Relaxed point defects in MgGa2SnN4 (I-42m)

Each is one defect in a periodic cell, named by the atoms that it adds and removes. Nearby atoms may have rearranged, and its site needn't be the most stable one. Unless it was free, the lattice is the bulk crystal's, which may come from another functional.

N in place of one Ga atom (Ga19Mg10N41Sn10, charge -2), loosely relaxed in r2SCAN:
80
Lattice="-9.285 4.6425 0 -4.6425 -9.285 0 4.6425 0 9.3326" pbc="T T T"
Sn -2.355 -2.292 0.003
Mg -4.673 -9.194 0.117
Sn -6.972 -6.91 0.056
N -10.413 -5.819 1.228
N -5.9 -5.657 1.159
N -3.516 -3.473 1.222
N -8.177 -3.448 1.219
N -5.831 -1.156 1.222
N -10.356 -1.11 1.184
N -3.525 1.134 1.219
N -8.122 1.172 1.242
N -3.373 -8.03 1.345
N -1.181 -1.161 1.257
Ga -2.325 -4.644 2.233
Ga -6.985 -4.647 2.303
Ga -4.726 -2.362 2.347
Ga -9.267 -2.306 2.328
Ga -0.012 -2.323 2.33
Ga -6.965 0.002 2.334
Ga -4.623 2.294 2.337
Ga -11.494 -4.717 2.404
Ga -2.392 -0.023 2.361
N -3.534 -7.471 2.65
N -3.119 -6.305 3.038
N -8.139 -5.821 3.419
N -5.911 -3.46 3.432
N -1.204 -3.505 3.403
N -3.573 -1.222 3.417
N -8.133 -1.138 3.438
N -5.817 1.17 3.432
N -8.116 3.464 3.409
N -10.344 -3.516 3.453
N -1.428 1.031 3.534
Sn -4.602 -4.714 4.535
Sn -0.041 0.072 4.563
Mg -2.271 -7.06 4.721
Mg -6.973 -6.949 4.667
Sn -9.222 -4.667 4.702
Sn -0.028 -4.633 4.671
Mg -6.977 -2.305 4.691
Mg -2.365 -2.329 4.658
Sn -4.631 0.013 4.674
Mg -6.97 2.336 4.679
N -3.513 -8.13 5.904
N -5.853 -5.769 5.914
N -1.188 -5.799 5.912
N -3.526 -3.455 5.924
N 1.142 -3.46 5.899
N -8.134 -3.449 5.949
N -1.158 -1.158 5.874
N -5.828 -1.127 5.919
N -5.819 3.506 5.929
N -3.527 1.205 5.952
Ga -0.028 -6.951 7.029
Ga -4.67 -6.933 6.966
Ga -6.96 -4.619 7.011
Ga -2.378 -4.624 6.991
Ga -4.652 -2.306 6.981
Ga -0.033 -2.289 6.973
Ga -6.979 0.037 6.989
Ga -2.313 0.007 6.954
Ga 2.293 0.03 7.013
Ga -4.662 2.367 7.038
N -1.179 -8.108 8.123
N -3.52 -5.809 8.066
N -5.818 -3.455 8.101
N -1.173 -3.459 8.053
N -8.141 -1.118 8.078
N -3.482 -1.13 8.062
N 1.136 -1.144 8.08
N -5.829 1.189 8.1
N -1.181 1.173 8.07
N -3.516 3.556 8.16
Mg -4.641 -4.634 9.314
Mg -0.049 -4.63 9.323
Sn -2.347 -2.325 9.308
Sn -6.928 -2.231 9.31
Mg -4.602 0.046 9.285
Mg -0.031 0.008 9.311
Sn -2.323 2.335 9.323

N in place of one Ga atom (Ga19Mg10N41Sn10, charge -4), loosely relaxed in r2SCAN:
80
Lattice="-9.285 4.6425 0 -4.6425 -9.285 0 4.6425 0 9.3326" pbc="T T T"
Mg -9.22 -4.682 0.03
Mg -4.672 -4.653 0.023
Sn -6.985 -2.45 0.018
Sn -2.3 -2.321 0.045
Mg -9.259 -0.014 0.034
Sn -6.929 2.347 0.019
Mg -4.636 -9.255 0.062
Sn -6.953 -6.955 0.051
Sn -11.586 -2.382 0.091
N -6.39 -5.174 0.795
N -12.465 -3.825 1.092
N -5.844 -1.205 1.237
N -3.526 1.082 1.204
N -10.332 -5.896 1.283
N -3.5 -3.48 1.253
N -8.315 -3.341 1.317
N -1.157 -1.153 1.29
N -10.474 -1.087 1.276
N -8.104 1.172 1.258
N -5.305 -7.168 1.714
Ga -4.714 -2.383 2.342
Ga -6.972 -0.02 2.344
Ga -4.595 2.23 2.349
Ga -11.508 -4.703 2.381
Ga -7.123 -4.569 2.355
Ga -2.333 -4.597 2.397
Ga -9.375 -2.233 2.409
Ga -2.352 -0.001 2.443
Ga -9.227 2.378 2.376
N -5.801 -7.447 2.788
N -1.097 -3.409 3.44
N -3.572 -1.276 3.446
N -8.134 -5.849 3.471
N -10.419 -3.492 3.51
N -5.879 -3.502 3.459
N -8.134 -1.132 3.484
N -5.809 1.125 3.454
N -8.077 3.485 3.487
N -3.263 -5.648 3.6
Sn -4.627 -4.677 4.65
Sn -0.127 0.12 4.581
Mg -2.191 2.22 4.56
Mg -2.34 -6.986 4.714
Sn -9.262 -4.673 4.725
Sn -0.027 -4.615 4.716
Mg -6.976 -2.325 4.709
Mg -2.303 -2.319 4.693
Sn -4.641 -0.044 4.684
Mg -6.958 2.315 4.701
N -3.445 -8.195 5.947
N -5.829 -5.835 5.887
N -3.488 -3.467 5.929
N 1.2 -3.5 5.949
N -1.126 -1.202 5.949
N -3.447 1.123 5.888
N -5.782 3.437 5.949
N -1.121 -5.827 5.964
N -8.102 -3.496 5.957
N -5.814 -1.173 5.952
Ga -4.64 -7.018 6.956
Ga -6.919 -4.665 7.03
Ga -2.341 -4.671 7.02
Ga -4.621 -2.342 7.025
Ga 0.022 -2.305 6.996
Ga -2.289 -0.059 7.004
Ga 2.337 -0.007 7.025
Ga -4.6 2.28 7.005
Ga 0.017 -6.982 7.056
Ga -6.961 -0.027 7.059
N -3.534 -5.866 8.016
N -1.123 -3.462 8.024
N -1.144 -8.139 8.104
N -5.753 -3.491 8.093
N -3.472 -1.177 8.126
N 1.189 -1.18 8.116
N -5.778 1.144 8.121
N -1.177 1.136 8.091
N -3.484 3.449 8.084
N -8.106 -1.191 8.161
Mg -0.026 -0.042 9.318

N in place of one Ga atom (Ga19Mg10N41Sn10, charge +1, atomic moments summing to 0.7 μB), relaxed in r2SCAN:
80
Lattice="-9.285 4.6425 0 -4.6425 -9.285 0 4.6425 0 9.3326" pbc="T T T"
Mg -9.303 -4.649 0
Sn -11.617 -2.348 0.026
Mg -4.679 -0.026 0.002
Mg -9.284 4.612 -0.001
N -10.426 -5.816 1.244
N -12.721 -3.588 1.169
N -8.149 -3.474 1.232
N -3.503 -3.491 1.236
N -1.173 -1.176 1.233
N -10.446 -1.142 1.232
N -8.121 1.16 1.24
N -5.819 -1.168 1.253
N -3.497 1.141 1.258
N -5.569 -6.125 1.377
N -4.898 -6.731 2.152
Ga -11.615 -4.635 2.322
Ga -2.265 -4.572 2.307
Ga -4.654 -2.323 2.32
Ga -2.332 -0.052 2.34
Ga -6.975 0.004 2.338
Ga -9.258 2.342 2.324
Ga -4.668 2.317 2.337
Ga -9.33 -2.284 2.351
Ga -7.168 -4.455 2.522
N -8.142 -5.801 3.436
N -10.444 -3.484 3.424
N -5.819 -3.488 3.425
N -1.127 -3.438 3.421
N -8.129 -1.166 3.429
N -3.514 -1.204 3.421
N -5.804 1.155 3.427
N -8.111 3.486 3.424
N -1.311 1.101 3.463
N -3.273 -5.598 3.581
Sn -0.022 0.021 4.615
Mg -2.311 -6.997 4.679
Sn -9.329 -4.643 4.704
Sn -4.652 -4.619 4.707
Sn -0.011 -4.636 4.668
Mg -6.975 -2.294 4.698
Mg -2.318 -2.32 4.667
Sn -4.638 -0.008 4.668
Mg -6.98 2.306 4.661
Mg -2.334 2.329 4.682
N -3.496 -8.13 5.899
N -5.809 -5.803 5.918
N -1.16 -5.813 5.918
N -8.122 -3.491 5.91
N -3.476 -3.461 5.936
N 1.156 -3.491 5.921
N -5.804 -1.163 5.918
N -1.155 -1.163 5.905
N -3.488 1.158 5.914
N -5.823 3.45 5.916
Ga -4.664 -6.983 6.977
Ga -6.968 -4.641 7.022
Ga -2.313 -4.642 6.991
Ga -9.275 -2.326 6.993
Ga -4.645 -2.31 7.017
Ga -0.009 -2.322 6.989
Ga -6.965 -0.01 7.003
Ga -2.313 -0.001 6.987
Ga 2.284 -0.041 6.967
Ga -4.644 2.3 7.007
N -1.153 -8.165 8.059
N -3.475 -5.796 8.098
N -5.791 -3.479 8.086
N -1.166 -3.508 8.116
N -8.127 -1.184 8.092
N 1.139 -1.16 8.094
N -3.478 -1.148 8.09
N -5.812 1.147 8.092
N -1.155 1.158 8.09
N -3.488 3.466 8.075
Sn -2.421 -7.114 9.23
Mg 0.071 -4.619 9.279
Sn -2.327 -2.31 9.324
Sn 2.316 -2.324 9.32
Mg -4.636 0.006 9.328
Sn -2.319 2.326 9.331

N in place of one Ga atom (Ga19Mg10N41Sn10, charge -1, atomic moments summing to 0.7 μB), loosely relaxed in r2SCAN:
80
Lattice="-9.285 4.6425 0 -4.6425 -9.285 0 4.6425 0 9.3326" pbc="T T T"
Sn -6.974 -6.921 0.046
Sn -11.575 -2.234 0.01
Mg -4.654 -9.139 0.174
N -5.905 -5.659 1.135
N -10.437 -5.798 1.236
N -8.173 -3.455 1.224
N -3.483 -3.467 1.207
N -5.829 -1.181 1.215
N -10.356 -1.109 1.202
N -3.535 1.136 1.215
N -8.122 1.163 1.236
N -1.165 -1.146 1.257
N -3.38 -7.864 1.551
Ga -2.254 -4.594 2.216
Ga -6.998 -4.673 2.276
Ga -4.688 -2.36 2.315
Ga -9.254 -2.303 2.327
Ga -6.958 -0.005 2.324
Ga -9.276 2.336 2.329
Ga -4.637 2.3 2.333
Ga -11.514 -4.673 2.409
Ga -2.395 -0.021 2.357
N -3.636 -7.259 2.817
N -3.369 -5.929 3.18
N -8.151 -5.809 3.418
N -10.361 -3.482 3.441
N -5.831 -3.533 3.403
N -1.164 -3.485 3.409
N -8.105 -1.157 3.431
N -3.569 -1.23 3.415
N -5.819 1.165 3.426
N -8.113 3.493 3.417
N -1.439 1.032 3.537
Sn -4.679 -4.782 4.548
Mg -2.34 -2.325 4.645
Sn -0.056 0.076 4.577
Mg -2.302 -7.043 4.654
Sn -9.247 -4.65 4.692
Sn -0.005 -4.652 4.664
Mg -6.946 -2.338 4.658
Sn -4.635 0.008 4.666
Mg -6.97 2.338 4.676
Mg -2.384 2.303 4.666
N -3.521 -3.573 5.813
N -3.504 -8.12 5.899
N -5.847 -5.827 5.894
N -1.172 -5.835 5.888
N -8.11 -3.466 5.927
N 1.159 -3.48 5.897
N -5.814 -1.164 5.9
N -1.158 -1.17 5.884
N -5.817 3.509 5.926
N -3.539 1.19 5.965
Ga -4.652 -2.36 6.943
Ga -4.663 -6.976 6.986
Ga -0.009 -6.967 7.019
Ga -2.352 -4.68 6.972
Ga -6.969 -4.632 7.013
Ga -0.017 -2.305 6.968
Ga -6.959 0.013 6.984
Ga -2.323 -0.013 6.956
Ga 2.305 0.036 7.01
Ga -4.665 2.372 7.041
N -1.177 -3.487 8.026
N -3.491 -1.196 8.03
N -1.16 -8.111 8.129
N -3.528 -5.817 8.057
N -5.821 -3.475 8.106
N -8.125 -1.138 8.08
N 1.144 -1.146 8.072
N -5.815 1.176 8.095
N -1.197 1.16 8.075
N -3.514 3.572 8.174
Mg -4.639 -4.645 9.322
Mg -0.032 -4.637 9.316
Sn -2.338 -2.356 9.296
Sn 2.319 -2.279 9.321
Mg -4.589 0.021 9.268
Mg -0.032 -0.005 9.309
Sn -2.326 2.336 9.331

N in place of one Ga atom (Ga19Mg10N41Sn10, charge -3, atomic moments summing to 0.6 μB), loosely relaxed in r2SCAN:
80
Lattice="-9.285 4.6425 0 -4.6425 -9.285 0 4.6425 0 9.3326" pbc="T T T"
Mg -4.621 -9.265 0.041
Sn -6.999 -6.934 0.013
Mg -9.256 -4.663 0.015
Mg -4.663 -4.636 0.01
Sn -6.986 -2.406 0.013
Sn -2.301 -2.326 0.028
Mg -9.264 -0.007 0.029
Mg -4.654 -0.031 0.005
Sn -6.928 2.341 0.012
Sn -11.584 -2.37 0.083
N -6.293 -5.278 0.857
N -12.468 -3.813 1.09
N -5.833 -1.189 1.243
N -10.327 -5.902 1.273
N -3.492 -3.47 1.251
N -8.288 -3.359 1.29
N -1.136 -1.165 1.279
N -10.463 -1.09 1.27
N -3.476 1.081 1.255
N -8.098 1.166 1.251
N -5.276 -7.239 1.82
Ga -7.105 -4.573 2.335
Ga -4.706 -2.377 2.337
Ga -6.971 -0.016 2.349
Ga -11.504 -4.703 2.369
Ga -2.324 -4.599 2.392
Ga -9.358 -2.243 2.389
Ga -2.348 -0.095 2.4
Ga -4.597 2.243 2.363
Ga -9.21 2.355 2.372
N -5.775 -7.39 2.879
N -5.873 -3.489 3.449
N -1.094 -3.409 3.439
N -8.14 -5.83 3.468
N -10.418 -3.487 3.49
N -3.549 -1.259 3.455
N -8.134 -1.135 3.476
N -5.803 1.126 3.456
N -8.058 3.466 3.477
N -3.276 -5.648 3.58
Mg -6.892 -7.008 4.613
Sn -4.623 -4.664 4.64
Sn -0.138 0.032 4.582
Mg -2.347 -6.983 4.691
Sn -9.275 -4.657 4.721
Sn -0.029 -4.625 4.712
Mg -6.981 -2.325 4.705
Mg -2.303 -2.337 4.703
Sn -4.65 -0.042 4.693
Mg -6.952 2.305 4.71
N -3.485 -8.193 5.911
N -5.826 -5.823 5.881
N -3.496 -3.464 5.931
N -5.817 -1.175 5.948
N -3.447 1.125 5.889
N -1.138 -5.827 5.963
N -8.115 -3.488 5.959
N 1.19 -3.503 5.953
N -1.136 -1.223 5.972
N -5.79 3.45 5.951
Ga -4.654 -7.007 6.945
Ga -6.928 -4.655 7.023
Ga -2.345 -4.658 7.013
Ga -4.627 -2.337 7.025
Ga 0.016 -2.323 7.017
Ga -2.287 -0.053 7.012
Ga 2.316 -0.003 7.017
Ga -4.608 2.288 7.003
Ga 0.007 -6.97 7.058
Ga -6.964 -0.029 7.053
N -3.555 -5.846 8.012
N -1.143 -3.465 8.047
N -1.167 -8.128 8.119
N -5.766 -3.482 8.083
N -3.479 -1.162 8.119
N 1.181 -1.173 8.118
N -5.779 1.147 8.112
N -1.161 1.138 8.093
N -3.479 3.447 8.076
N -8.108 -1.186 8.156

N in place of one Sn atom (Ga20Mg10N41Sn9, charge +1), loosely relaxed in r2SCAN:
80
Lattice="-9.285 4.6425 0 -4.6425 -9.285 0 4.6425 0 9.3326" pbc="T T T"
Sn -6.972 -7.017 0.004
Mg -9.299 -4.684 0.003
Mg -4.632 0.006 0.041
Sn -6.986 2.338 0.028
N -3.509 -8.16 1.245
N -8.099 -3.517 1.21
N -3.509 -3.477 1.237
N -10.435 -1.173 1.222
N -5.78 -5.9 1.293
N -10.506 -5.792 1.332
N -5.829 -1.136 1.252
N -1.176 -1.139 1.255
N -3.434 1.129 1.342
N -8.172 1.239 1.328
Ga -6.942 -4.671 2.335
Ga -2.326 -4.647 2.309
Ga -9.273 -2.351 2.311
Ga -4.667 -2.311 2.336
Ga -4.585 -7.044 2.419
Ga -11.678 -4.597 2.425
Ga -0.088 -2.252 2.427
Ga -2.274 -0.063 2.444
Ga -6.998 0.013 2.357
Ga -4.649 2.314 2.374
N -8.07 -5.854 3.439
N -3.468 -5.802 3.424
N -10.42 -3.5 3.431
N -5.809 -3.484 3.418
N -1.198 -3.495 3.437
N -8.141 -1.184 3.419
N -5.87 1.205 3.449
N -3.527 -1.159 3.455
N 0.875 -0.899 3.762
N -0.905 0.886 3.761
Mg -2.384 -7.049 4.625
Mg -2.279 -2.254 4.647
N -0.011 -0.005 4.645
Sn -9.251 -4.679 4.666
Sn -0.048 -4.696 4.661
Sn -4.615 -4.612 4.661
Mg -6.968 -2.329 4.668
Sn -4.693 0.025 4.68
Mg -2.244 2.261 4.695
Mg -7.059 2.368 4.696
N -0.925 -0.909 5.588
N 0.9 0.898 5.575
N -1.229 -5.871 5.891
N -5.788 -5.785 5.889
N -8.121 -3.495 5.912
N 1.134 -3.524 5.888
N -3.443 -3.44 5.903
N -5.823 -1.164 5.924
N -3.496 1.185 5.894
N -5.809 3.453 5.885
Ga -4.697 -7.032 6.912
Ga 0.037 -2.278 6.906
Ga 2.231 -0.073 6.889
Ga -2.25 0.077 6.91
Ga -0.033 -7 6.977
Ga -2.336 -4.662 6.982
Ga -6.946 -4.643 6.995
Ga -4.628 -2.3 6.995
Ga -6.995 -0.018 7.009
Ga -4.652 2.322 7.003
N -1.256 -8.179 8.002
N -3.506 -5.887 8.041
N -1.15 -3.445 8.016
N -3.408 -1.108 8.02
N -5.781 -3.485 8.092
N -8.167 -1.194 8.089
N 1.122 -1.153 8.072
N -5.823 1.161 8.092
N -1.149 1.166 8.109
N -3.481 3.487 8.084
Mg -0.021 -4.659 9.33
Sn -6.972 -2.34 9.329
Sn -2.309 -2.307 9.305
Sn 2.3 -2.315 9.33
Mg -4.623 0.025 9.331
Mg 4.606 -0.006 9.292

N in place of one Sn atom (Ga20Mg10N41Sn9, charge -1, atomic moments summing to 1.5 μB), loosely relaxed in r2SCAN:
80
Lattice="-9.285 4.6425 0 -4.6425 -9.285 0 4.6425 0 9.3326" pbc="T T T"
Sn -6.959 -6.978 0.006
Mg -4.648 -4.663 0.014
Mg -9.289 -4.645 0.024
Sn -6.969 -2.324 0.003
Mg -9.283 0.025 0.018
Mg -4.644 0.002 0.013
Sn -6.97 2.333 0.013
N -12.732 -3.469 1.184
N -3.497 -3.489 1.25
N -10.435 -1.157 1.248
N -1.19 -1.176 1.189
N -5.78 -5.852 1.285
N -10.468 -5.791 1.295
N -8.115 -3.501 1.27
N -5.822 -1.144 1.263
N -3.466 1.148 1.289
N -8.151 1.211 1.289
Ga -4.565 -7 2.328
Ga -11.617 -4.572 2.336
Ga -2.325 -4.643 2.335
Ga -9.274 -2.324 2.346
Ga -4.658 -2.321 2.342
Ga -0.081 -2.284 2.337
Ga -2.307 -0.065 2.332
Ga -6.944 -4.67 2.353
Ga -6.987 0.023 2.354
Ga -4.643 2.318 2.362
N -3.458 -5.816 3.425
N -10.412 -3.494 3.439
N -5.8 -3.493 3.437
N -1.19 -3.471 3.425
N -8.132 -1.151 3.439
N -3.516 -1.147 3.43
N 0.895 -0.885 3.42
N -0.893 0.89 3.42
N -8.052 -5.882 3.458
N -5.878 1.234 3.457
N 0.012 0.012 4.097
Mg -2.343 -7.017 4.685
Sn -9.25 -4.687 4.674
Sn -4.628 -4.664 4.678
Sn -0.022 -4.625 4.678
Mg -6.963 -2.323 4.669
Mg -2.305 -2.269 4.682
Sn -4.673 0.042 4.671
Mg -2.161 2.157 4.67
Mg -7.121 2.479 4.666
N -5.795 -5.835 5.907
N -1.168 -5.805 5.911
N -8.114 -3.49 5.911
N -3.476 -3.488 5.907
N 1.145 -3.45 5.901
N -5.808 -1.158 5.905
N -3.47 1.163 5.908
N -5.818 3.478 5.905
N -3.434 -8.072 5.963
N -1.236 -1.208 5.967
Ga -4.617 -7.022 6.985
Ga -0.01 -6.972 6.994
Ga -6.946 -4.666 6.986
Ga -2.326 -4.649 7.02
Ga -4.621 -2.312 6.992
Ga -0.046 -2.261 6.97
Ga -6.976 0.022 6.972
Ga -2.281 -0.024 6.985
Ga 2.267 0.02 6.968
Ga -4.642 2.322 6.981
N -1.148 -8.131 8.1
N -3.492 -5.796 8.129
N -5.783 -3.494 8.075
N -1.157 -3.502 8.12
N 1.143 -1.154 8.097
N -8.127 -1.144 8.071
N -3.509 -1.149 8.124
N -5.8 1.153 8.078
N -1.171 1.167 8.128
N -3.484 3.484 8.084
Sn -6.934 -2.298 9.289
Sn 2.288 -2.339 9.296
Mg -4.64 4.639 9.319

N in place of one Sn atom (Ga20Mg10N41Sn9, charge -3, atomic moments summing to 1.4 μB), loosely relaxed in r2SCAN:
80
Lattice="-9.285 4.6425 0 -4.6425 -9.285 0 4.6425 0 9.3326" pbc="T T T"
Sn -6.972 -6.952 0.008
Sn -2.302 -2.315 0.026
Mg 0.005 0.006 0.047
Sn -6.956 2.341 0.046
N -3.457 -8.101 1.226
N -10.384 -5.772 1.206
N -5.801 -5.743 1.199
N -3.481 -3.496 1.243
N -10.436 -1.158 1.228
N -5.803 -1.165 1.231
N -8.129 1.123 1.213
N -3.526 1.154 1.201
N -8.129 -3.471 1.25
N -1.157 -1.17 1.254
Ga -4.678 -7.004 2.349
Ga -6.963 -4.664 2.334
Ga -2.318 -4.662 2.337
Ga -9.288 -2.318 2.342
Ga -4.648 -2.326 2.327
Ga -6.961 0.025 2.326
Ga -4.632 2.331 2.321
Ga -11.634 -4.656 2.357
Ga 0.05 -2.248 2.397
Ga -2.259 0.051 2.373
N -1.264 1.3 3.295
N -7.99 3.411 3.3
N -8.133 -5.792 3.447
N -3.476 -5.807 3.406
N -10.442 -3.453 3.417
N -5.807 -3.485 3.427
N -1.151 -3.51 3.392
N -8.105 -1.16 3.421
N -3.504 -1.164 3.392
N -5.799 1.171 3.431
Mg -2.308 -2.317 4.578
Sn -4.627 0.013 4.646
Mg -2.427 -7.066 4.677
Sn -4.645 -4.68 4.659
Sn -9.316 -4.637 4.669
Mg -6.962 -2.327 4.665
Sn -9.292 -0.005 4.654
Mg -2.255 2.274 4.66
Mg -7.012 2.404 4.655
N -0.82 -0.841 4.824
N -5.815 -5.795 5.932
N -1.168 -5.818 5.885
N -8.129 -3.473 5.912
N -3.469 -3.477 5.871
N 1.17 -3.484 5.898
N -5.795 -1.159 5.894
N -3.491 1.175 5.918
N -5.805 3.486 5.939
N -3.464 -8.1 5.999
N -1.23 -1.222 6.06
Ga -4.604 -7.015 6.969
Ga -0.023 -6.968 7.006
Ga -2.322 -4.658 6.982
Ga -6.969 -4.647 7.002
Ga -4.628 -2.327 6.971
Ga 0.051 -2.349 7.035
Ga -6.951 0.007 6.982
Ga -2.355 0.055 7.045
Ga 2.265 0.053 6.975
Ga -4.645 2.345 7.008
N -1.126 -8.121 8.136
N -3.478 -5.755 8.1
N -5.797 -3.467 8.069
N -1.155 -3.491 8.085
N -3.501 -1.172 8.093
N 1.17 -1.183 8.112
N -8.114 -1.141 8.068
N -5.799 1.156 8.088
N -1.188 1.176 8.11
N -3.485 3.494 8.113
Mg -4.629 -4.621 9.314
Mg 0.01 -4.638 9.319
Sn -6.966 -2.317 9.322
Sn -2.322 -2.331 9.329
Mg -4.644 -0.001 9.329
Mg -0.006 0.001 9.307

N in place of one Sn atom (Ga20Mg10N41Sn9, charge -2, atomic moments summing to 0.8 μB), loosely relaxed in r2SCAN:
80
Lattice="-9.285 4.6425 0 -4.6425 -9.285 0 4.6425 0 9.3326" pbc="T T T"
Mg -4.649 -4.67 0.015
Mg -9.293 -4.624 0.039
Mg -9.292 0.02 0.024
Sn -6.968 2.328 0.018
Mg -9.269 4.632 0.009
N -12.712 -3.456 1.173
N -1.201 -1.198 1.163
N -10.456 -5.793 1.287
N -5.789 -5.84 1.279
N -8.119 -3.489 1.289
N -3.5 -3.504 1.255
N -10.44 -1.155 1.258
N -5.821 -1.151 1.263
N -8.148 1.19 1.279
N -3.481 1.15 1.268
Ga -4.574 -7 2.303
Ga -11.612 -4.577 2.319
Ga -2.331 -4.65 2.348
Ga -4.658 -2.328 2.343
Ga -0.079 -2.29 2.311
Ga -2.31 -0.066 2.296
Ga -6.947 -4.673 2.355
Ga -9.282 -2.32 2.36
Ga -6.984 0.019 2.353
Ga -4.64 2.314 2.358
N 0.898 -0.899 3.329
N -0.903 0.885 3.329
N -3.464 -5.832 3.428
N -10.419 -3.498 3.446
N -5.8 -3.499 3.443
N -1.192 -3.468 3.42
N -8.133 -1.147 3.446
N -3.514 -1.147 3.419
N -8.048 -5.89 3.465
N -5.881 1.237 3.459
N 0.051 0.047 4.032
Mg -2.362 -7.036 4.715
Sn -9.254 -4.695 4.68
Sn -4.633 -4.683 4.685
Sn -0.023 -4.61 4.683
Mg -6.963 -2.324 4.671
Mg -2.299 -2.258 4.692
Sn -4.666 0.045 4.666
Mg -2.128 2.118 4.665
Mg -7.147 2.516 4.657
N -5.801 -5.847 5.917
N -1.16 -5.795 5.911
N -8.115 -3.491 5.911
N -3.483 -3.497 5.9
N 1.147 -3.434 5.9
N -5.805 -1.157 5.897
N -3.469 1.16 5.911
N -5.821 3.481 5.917
N -1.271 -1.228 6.003
N -3.383 -8.018 6.067
Ga -4.598 -7.017 7.016
Ga -0.013 -6.969 6.998
Ga -6.95 -4.672 6.987
Ga -2.327 -4.647 7.026
Ga -4.616 -2.314 6.989
Ga -0.069 -2.247 6.97
Ga -6.972 0.033 6.959
Ga -2.279 -0.041 6.994
Ga 2.275 0.048 6.998
Ga -4.641 2.32 6.979
N -1.103 -8.122 8.141
N -5.787 -3.493 8.07
N -1.154 -3.518 8.137
N -3.535 -1.157 8.144
N 1.145 -1.163 8.101
N -8.117 -1.132 8.062
N -5.797 1.146 8.075
N -1.181 1.168 8.137
N -3.484 3.479 8.089
N -3.494 -5.752 8.162
Sn -2.321 -6.97 9.325
Sn 2.275 -2.357 9.286
Sn -6.929 -2.286 9.28
Sn -2.33 -2.331 9.33
Mg -0.006 -0.004 9.331

N in place of one Sn atom (Ga20Mg10N41Sn9, charge +2, atomic moments summing to 0.7 μB), loosely relaxed in r2SCAN:
80
Lattice="-9.285 4.6425 0 -4.6425 -9.285 0 4.6425 0 9.3326" pbc="T T T"
Sn -6.952 -6.984 0.025
Mg -4.667 -4.664 0.005
Mg -9.304 -4.64 0.047
Mg -4.651 0.005 0.01
Sn -6.995 2.334 0.021
N -3.492 -8.155 1.228
N -8.09 -3.494 1.237
N -10.438 -1.178 1.229
N -1.205 -1.174 1.229
N -5.776 -5.885 1.321
N -10.517 -5.796 1.324
N -3.516 -3.495 1.252
N -5.818 -1.137 1.255
N -3.476 1.15 1.297
N -8.167 1.193 1.286
Ga -2.348 -4.681 2.312
Ga -0.138 -2.378 2.309
Ga -9.274 -2.346 2.323
Ga -4.684 -2.332 2.338
Ga -2.398 -0.104 2.315
Ga -4.565 -7.035 2.362
Ga -6.946 -4.665 2.355
Ga -11.66 -4.577 2.37
Ga -6.993 0.004 2.354
Ga -4.659 2.323 2.374
N -8.073 -5.862 3.446
N -3.48 -5.841 3.439
N -10.436 -3.516 3.436
N -5.804 -3.494 3.438
N -1.21 -3.515 3.438
N -8.138 -1.183 3.423
N -5.887 1.22 3.442
N -3.539 -1.158 3.45
N 0.758 -0.946 3.649
N -0.946 0.772 3.651
N -0.318 -0.306 4.266
Mg -2.341 -2.312 4.628
Mg -2.322 -7.002 4.66
Sn -9.255 -4.682 4.678
Sn -0.027 -4.691 4.667
Sn -4.626 -4.642 4.675
Mg -6.972 -2.339 4.673
Sn -4.719 0.032 4.669
Mg -2.234 2.235 4.689
Mg -7.08 2.401 4.686
N -0.869 -0.848 5.403
N -5.785 -5.815 5.913
N -1.182 -5.832 5.925
N -8.125 -3.495 5.918
N -3.447 -3.464 5.908
N -5.818 -1.174 5.915
N -8.119 1.123 5.873
N -3.52 1.197 5.873
N -5.835 3.478 5.901
N -3.368 -7.999 6.082
Ga 0.108 -2.34 6.946
Ga -2.332 0.142 6.947
Ga -4.637 -6.926 7.042
Ga -6.957 -4.651 6.995
Ga -2.318 -4.649 7.004
Ga -9.291 -2.342 7.004
Ga -4.634 -2.321 6.983
Ga -6.973 -0.027 7
Ga 2.334 -0.008 7.02
Ga -4.673 2.335 6.994
N -1.133 -3.423 8.023
N -3.407 -1.123 8.003
N -1.153 -8.137 8.114
N -5.785 -3.49 8.088
N -8.146 -1.164 8.094
N 1.131 -1.153 8.071
N -5.814 1.151 8.082
N -1.163 1.173 8.097
N -3.491 3.477 8.082
N -3.47 -5.776 8.151
Sn 2.276 -2.361 9.309
Sn -6.966 -2.33 9.31
Sn -2.306 -2.302 9.312
Mg -4.632 -0.006 9.31
Mg -4.653 4.617 9.325
